Relaxed crystal structures

HfTa2Nb (F-43m), relaxed in r2SCAN:
{"group": "F-43m", "cell": {"a": 6.705}, "sites": [["Hf", "4a", 0, 0, 0], ["Ta", "4b", 0.5, 0.5, 0.5], ["Nb", "4c", 0.25, 0.25, 0.25], ["Ta", "4d", 0.75, 0.75, 0.75]]}

Hf (Im-3m), no spin, relaxed in r2SCAN:
{"group": "Im-3m", "cell": {"a": 3.533}, "sites": [["Hf", "2a", 0, 0, 0]]}

Hf2Ta4V7 (R-3m), relaxed in r2SCAN:
{"group": "R-3m", "cell": {"a": 5.006, "c": 28.841}, "sites": [["V", "3a", 0, 0, 0], ["V", "18h", 0.833, 0.167, 0.2564], ["Ta", "6c", 0, 0, 0.167], ["Hf", "6c", 0, 0, 0.3521], ["Ta", "6c", 0, 0, 0.4557]]}

HfTa2Nb3Ga2 (Pmm2), relaxed in r2SCAN:
{"group": "Pmm2", "cell": {"a": 5.255, "b": 5.148, "c": 5.206}, "sites": [["Hf", "1a", 0, 0, 0.25], ["Nb", "1a", 0, 0, 0.7445], ["Ga", "1b", 0, 0.5, 0.9992], ["Ga", "1c", 0.5, 0, 0.5005], ["Ta", "2f", 0.2493, 0.5, 0.5065], ["Nb", "2h", 0.5, 0.2549, -0.007]]}

HfTa6Al (Pm-3), relaxed in PBEsol:
{"group": "Pm-3", "cell": {"a": 5.225}, "sites": [["Hf", "1a", 0, 0, 0], ["Al", "1b", 0.5, 0.5, 0.5], ["Ta", "6f", 0.2508, 0, 0.5]]}

HfTiTa3Nb3 (R-3m), relaxed in r2SCAN:
{"group": "R-3m", "cell": {"a": 9.416, "c": 5.719}, "sites": [["Hf", "3a", 0, 0, 0], ["Ti", "3b", 0, 0, 0.5], ["Ta", "9e", 0.5, 0, 0], ["Nb", "9d", 0.5, 0, 0.5]]}

HfZrTa4Nb4 (P4/m), relaxed in r2SCAN:
{"group": "P4/m", "cell": {"a": 7.52, "c": 3.336}, "sites": [["Hf", "1a", 0, 0, 0], ["Zr", "1d", 0.5, 0.5, 0.5], ["Ta", "4k", 0.3133, 0.1052, 0.5], ["Nb", "4j", 0.1888, 0.3885, 0]]}

HfTa3C2N2 (P4/mmm), relaxed in PBEsol:
{"group": "P4/mmm", "cell": {"a": 4.432, "c": 4.452}, "sites": [["Hf", "1a", 0, 0, 0], ["Ta", "1c", 0.5, 0.5, 0], ["Ta", "2e", 0, 0.5, 0.5], ["N", "2f", 0, 0.5, 0], ["C", "1b", 0, 0, 0.5], ["C", "1d", 0.5, 0.5, 0.5]]}

HfTi4Ta4W (P4/m), relaxed in r2SCAN:
{"group": "P4/m", "cell": {"a": 7.491, "c": 3.17}, "sites": [["Hf", "1a", 0, 0, 0], ["W", "1d", 0.5, 0.5, 0.5], ["Ta", "4k", 0.3296, 0.0843, 0.5], ["Ti", "4j", 0.2329, 0.3889, 0]]}

HfTi4Ta4W (P4/m), no spin, relaxed in r2SCAN:
{"group": "P4/m", "cell": {"a": 7.431, "c": 3.233}, "sites": [["W", "1a", 0, 0, 0], ["Hf", "1d", 0.5, 0.5, 0.5], ["Ta", "4k", 0.2818, 0.1064, 0.5], ["Ti", "4j", 0.1745, 0.4103, 0]]}

Hf2ZrTa4Nb8 (I4/m), relaxed in r2SCAN:
{"group": "I4/m", "cell": {"a": 7.507, "c": 10.029}, "sites": [["Zr", "2a", 0, 0, 0], ["Hf", "4e", 0, 0, 0.3361], ["Ta", "8h", 0.1851, 0.3935, 0], ["Nb", "16i", 0.1893, 0.3893, 0.3314]]}

Hf3ZrTa4Nb8 (Pm-3m), relaxed in PBEsol:
{"group": "Pm-3m", "cell": {"a": 6.665}, "sites": [["Zr", "1a", 0, 0, 0], ["Hf", "3d", 0.5, 0, 0], ["Ta", "3c", 0, 0.5, 0.5], ["Ta", "1b", 0.5, 0.5, 0.5], ["Nb", "8g", 0.2597, 0.2597, 0.2597]]}

ScHf2Ta4Nb8 (I4/m), relaxed in r2SCAN:
{"group": "I4/m", "cell": {"a": 7.512, "c": 10.001}, "sites": [["Sc", "2a", 0, 0, 0], ["Hf", "4e", 0, 0, 0.3357], ["Ta", "8h", 0.1852, 0.3927, 0], ["Nb", "16i", 0.1874, 0.3879, 0.3312]]}

ScHf2Ta4Nb8 (I4/mmm), relaxed in r2SCAN:
{"group": "I4/mmm", "cell": {"a": 3.312, "c": 52.069}, "sites": [["Sc", "2a", 0, 0, 0], ["Hf", "4e", 0, 0, 0.4573], ["Nb", "4e", 0, 0, 0.077], ["Nb", "4e", 0, 0, 0.3928], ["Ta", "4e", 0, 0, 0.1391], ["Nb", "4e", 0, 0, 0.3288], ["Nb", "4e", 0, 0, 0.2023], ["Ta", "4e", 0, 0, 0.2661]]}
